Relaxed structures: In0.4375Ga0.5625As0.625P0.375/In0.5Al0.375Ga0.125P on GaAs(001)

Each layer is strained to the substrate's lattice, and an alloy is one quasirandom cell.

A superlattice of the two layers (Al7As13Ga15In26P35), relaxed in r2SCAN:
96
Lattice="7.9917 0 0 0 7.9917 0 0 0 34.6264" pbc="T T T"
In 7.948 0.013 0.77
In 7.983 3.978 0.848
In 4.039 0.001 0.857
Ga 4.011 3.956 0.858
P 2.097 3.916 2.256
P 5.898 3.909 2.268
As 1.967 0.074 2.392
P 6.025 0.094 2.382
Ga 6.011 2.04 3.696
In 5.996 5.963 3.733
Ga 1.985 2.09 3.753
In 1.995 5.902 3.8
P 7.963 2.127 5.05
As 4.03 2.021 5.152
P 7.967 5.873 5.269
As 4.019 5.989 5.378
In 7.966 0.058 6.544
Ga 4.021 0.066 6.631
Ga 7.919 3.942 6.581
Ga 4.064 3.944 6.668
As 1.979 3.898 7.932
As 2.083 0.104 8.047
P 6.008 3.968 8.023
As 5.909 0.001 8.14
Ga 5.974 2.073 9.433
Ga 2.03 2.043 9.467
Ga 5.962 5.891 9.452
In 2.027 5.959 9.496
As 7.988 2.01 10.773
As 4.012 2.125 10.883
As 7.879 5.986 10.926
As 4.104 5.858 11.042
In 4.062 0.056 12.429
In 7.924 0.066 12.457
Ga 4.018 3.922 12.523
In 7.986 3.935 12.476
P 2.086 3.886 13.898
P 5.918 3.877 13.921
As 2.009 0.103 13.992
P 5.981 0.126 14.04
In 5.988 5.965 15.348
Ga 6.006 2.042 15.393
Ga 1.993 2.072 15.414
In 2.003 5.921 15.386
P 7.981 2.039 16.709
As 4.017 2.099 16.835
P 7.98 5.976 16.849
As 4.007 5.91 16.983
In 7.972 0.035 18.282
In 7.965 3.973 18.34
In 4.014 0.044 18.418
Ga 4.022 3.976 18.397
P 2.092 3.971 19.723
P 1.959 0.032 19.837
P 5.899 4.063 19.818
P 6.032 7.92 19.916
Al 5.97 5.963 21.239
In 2.024 2.04 21.325
In 5.97 2.027 21.316
In 2.024 5.962 21.266
P 7.878 5.88 22.628
P 4.115 5.995 22.722
P 7.99 2.106 22.794
P 4 1.995 22.884
Al 4.025 4.036 24.088
Ga 7.95 4.041 24.101
In 7.95 7.944 24.108
Al 4.028 7.951 24.098
P 1.996 4.113 25.341
P 2.108 7.88 25.45
P 5.985 4.004 25.456
P 5.872 0 25.567
In 2.032 2.034 26.803
Al 5.964 2.033 26.813
Al 2.026 5.962 26.797
Al 5.965 5.965 26.803
P 7.99 6.002 28.027
P 3.998 5.878 28.132
P 7.883 1.984 28.157
P 4.11 2.109 28.261
Ga 4.033 4.041 29.614
In 7.958 4.039 29.602
In 4.032 7.946 29.594
In 7.943 7.941 29.645
P 2.1 4.017 30.949
P 5.893 4.13 31.069
P 2.016 7.973 31.074
P 5.958 7.858 31.212
In 2.05 2.039 32.494
In 5.948 2.043 32.493
Al 5.947 5.943 32.588
In 2.046 5.953 32.564
P 0.003 2.026 33.92
P 7.896 5.957 33.917
P 3.999 2.087 34.074
P 4.092 5.876 34.076
